Relaxed point defects in Sc2GeN (P63/mmc)

Each is one defect in a periodic cell, named by the atoms that it adds and removes. Nearby atoms may have rearranged, and its site needn't be the most stable one. Unless it was free, the lattice is the bulk crystal's, which may come from another functional.

One interstitial Be atom (BeGe18N18Sc36), relaxed in PBEsol with the lattice free:
73
Lattice="4.8102 8.3316 0 4.8102 -8.3316 0 0 0 -13.5287" pbc="T T T"
N 4.812 -8.312 -13.522
Sc 4.812 -4.576 -12.402
Sc 3.237 -1.848 -12.402
Sc 6.386 -1.848 -12.402
Sc 4.812 0.94 -12.369
Sc 3.204 3.725 -12.369
Sc 6.42 3.725 -12.369
Sc 1.597 0.941 -12.289
Sc 8.026 0.941 -12.289
Sc 4.812 6.508 -12.289
Be 4.812 -8.312 -10.172
Ge 4.812 -6.13 -10.172
Ge 3.207 -3.684 -10.172
Ge 6.417 -3.684 -10.172
Ge 1.891 -1.071 -10.172
Ge 7.732 -1.071 -10.172
Ge 4.812 -0.904 -10.172
Ge 3.329 1.941 -10.172
Ge 6.294 1.941 -10.172
Ge 4.812 4.509 -10.172
Sc 1.597 0.941 -8.055
Sc 8.026 0.941 -8.055
Sc 4.812 6.508 -8.055
Sc 4.812 0.94 -7.974
Sc 3.204 3.725 -7.974
Sc 6.42 3.725 -7.974
Sc 4.812 -4.576 -7.941
Sc 3.237 -1.848 -7.941
Sc 6.386 -1.848 -7.941
N 4.812 -8.312 -6.822
N 3.206 -5.533 -6.783
N 6.417 -5.533 -6.783
N 1.606 -2.76 -6.783
N 8.018 -2.76 -6.783
N 3.211 0.02 -6.783
N 6.413 0.02 -6.783
N 4.812 2.797 -6.777
N 4.812 -2.758 -6.726
Sc 4.812 -6.475 -5.613
Sc 1.592 -0.899 -5.613
Sc 8.031 -0.899 -5.613
Sc 3.198 1.865 -5.59
Sc 6.426 1.865 -5.59
Sc 4.812 4.661 -5.59
Sc 3.193 -3.692 -5.543
Sc 6.43 -3.692 -5.543
Sc 4.812 -0.889 -5.543
Ge 4.812 -4.664 -3.408
Ge 3.161 -1.804 -3.408
Ge 6.463 -1.804 -3.408
Ge 1.563 0.921 -3.408
Ge 8.06 0.921 -3.408
Ge 4.812 1.006 -3.408
Ge 3.261 3.692 -3.408
Ge 6.362 3.692 -3.408
Ge 4.812 6.548 -3.408
Sc 3.193 -3.692 -1.272
Sc 6.43 -3.692 -1.272
Sc 4.812 -0.889 -1.272
Sc 4.812 -6.475 -1.202
Sc 1.592 -0.899 -1.202
Sc 8.031 -0.899 -1.202
Sc 3.198 1.865 -1.225
Sc 6.426 1.865 -1.225
Sc 4.812 4.661 -1.225
N 4.812 -2.758 -0.089
N 3.206 -5.533 -0.032
N 6.417 -5.533 -0.032
N 1.606 -2.76 -0.032
N 8.018 -2.76 -0.032
N 3.211 0.02 -0.032
N 6.413 0.02 -0.032
N 4.812 2.797 -0.038
